Relaxed crystal structures

VMnC (Pna21), relaxed in r2SCAN:
{"group": "Pna2_1", "cell": {"a": 4.982, "b": 5.707, "c": 4.449}, "sites": [["V", "4a", 0.0751, 0.8632, 0.25], ["Mn", "4a", 0.9281, 0.634, 0.7627], ["C", "4a", 0.2519, 0.1201, 0.0058]]}

V3Fe2C2 (I4/mmm), relaxed in r2SCAN:
{"group": "I4/mmm", "cell": {"a": 2.957, "c": 16.765}, "sites": [["V", "2a", 0, 0, 0], ["V", "4e", 0, 0, 0.1909], ["C", "4e", 0, 0, 0.3093], ["Fe", "4e", 0, 0, 0.4215]]}

V3Fe2C2 (I4/mmm), relaxed in PBEsol:
{"group": "I4/mmm", "cell": {"a": 2.873, "c": 16.721}, "sites": [["V", "2a", 0, 0, 0], ["V", "4e", 0, 0, 0.19], ["C", "4e", 0, 0, 0.3096], ["Fe", "4e", 0, 0, 0.4211]]}

V5Mn4C3 (I4/mmm), relaxed in r2SCAN:
{"group": "I4/mmm", "cell": {"a": 2.954, "c": 30.763}, "sites": [["C", "2a", 0, 0, 0], ["V", "2b", 0, 0, 0.5], ["Mn", "4e", 0, 0, 0.0629], ["V", "4e", 0, 0, 0.3921], ["Mn", "4e", 0, 0, 0.1533], ["C", "4e", 0, 0, 0.2166], ["V", "4e", 0, 0, 0.2812]]}

V2CrC2 (I4/mmm), relaxed in r2SCAN:
{"group": "I4/mmm", "cell": {"a": 2.905, "c": 12.2}, "sites": [["Cr", "2a", 0, 0, 0], ["C", "4e", 0, 0, 0.1653], ["V", "4e", 0, 0, 0.3291]]}

VCrC (P4/nmm), relaxed in r2SCAN:
{"group": "P4/nmm", "origin": 2, "cell": {"a": 2.935, "c": 7.201}, "sites": [["Cr", "2c", 0.25, 0.25, 0.0855], ["C", "2c", 0.25, 0.25, 0.3578], ["V", "2c", 0.25, 0.25, 0.6347]]}

V14Mn11C10 (I4/m), relaxed in r2SCAN:
{"group": "I4/m", "cell": {"a": 6.616, "c": 17.616}, "sites": [["Mn", "2a", 0, 0, 0], ["V", "8h", 0.3968, 0.8009, 0], ["V", "4e", 0, 0, 0.196], ["V", "16i", 0.3995, 0.8002, 0.1954], ["C", "4e", 0, 0, 0.3082], ["C", "16i", 0.3998, 0.8001, 0.3081], ["Mn", "4e", 0, 0, 0.4196], ["Mn", "16i", 0.3998, 0.8024, 0.419]]}

V7Mn5C4 (P4/mmm), relaxed in r2SCAN:
{"group": "P4/mmm", "cell": {"a": 2.96, "c": 20.451}, "sites": [["V", "1a", 0, 0, 0], ["Mn", "2h", 0.5, 0.5, 0.0686], ["C", "2h", 0.5, 0.5, 0.164], ["V", "2g", 0, 0, 0.1672], ["V", "2h", 0.5, 0.5, 0.2611], ["C", "2g", 0, 0, 0.2642], ["Mn", "2g", 0, 0, 0.3596], ["V", "2h", 0.5, 0.5, 0.4266], ["Mn", "1b", 0, 0, 0.5]]}

V4Mn2C3 (P4/mmm), relaxed in r2SCAN:
{"group": "P4/mmm", "cell": {"a": 2.953, "c": 10.812}, "sites": [["V", "1a", 0, 0, 0], ["Mn", "2h", 0.5, 0.5, 0.1288], ["C", "2h", 0.5, 0.5, 0.3072], ["V", "2g", 0, 0, 0.3184], ["V", "1d", 0.5, 0.5, 0.5], ["C", "1b", 0, 0, 0.5]]}

V2MnC (P63/mmc), relaxed in r2SCAN:
{"group": "P6_3/mmc", "cell": {"a": 2.869, "c": 13.479}, "sites": [["C", "2a", 0, 0, 0], ["V", "4f", "1/3", "2/3", 0.084], ["Mn", "2d", "1/3", "2/3", 0.75]]}

V7Mn5C4 (P4/mmm), relaxed in PBEsol:
{"group": "P4/mmm", "cell": {"a": 2.878, "c": 19.66}, "sites": [["V", "1a", 0, 0, 0], ["Mn", "2h", 0.5, 0.5, 0.0679], ["C", "2h", 0.5, 0.5, 0.1635], ["V", "2g", 0, 0, 0.1632], ["V", "2h", 0.5, 0.5, 0.2657], ["C", "2g", 0, 0, 0.2655], ["Mn", "2g", 0, 0, 0.3611], ["V", "2h", 0.5, 0.5, 0.4268], ["Mn", "1b", 0, 0, 0.5]]}
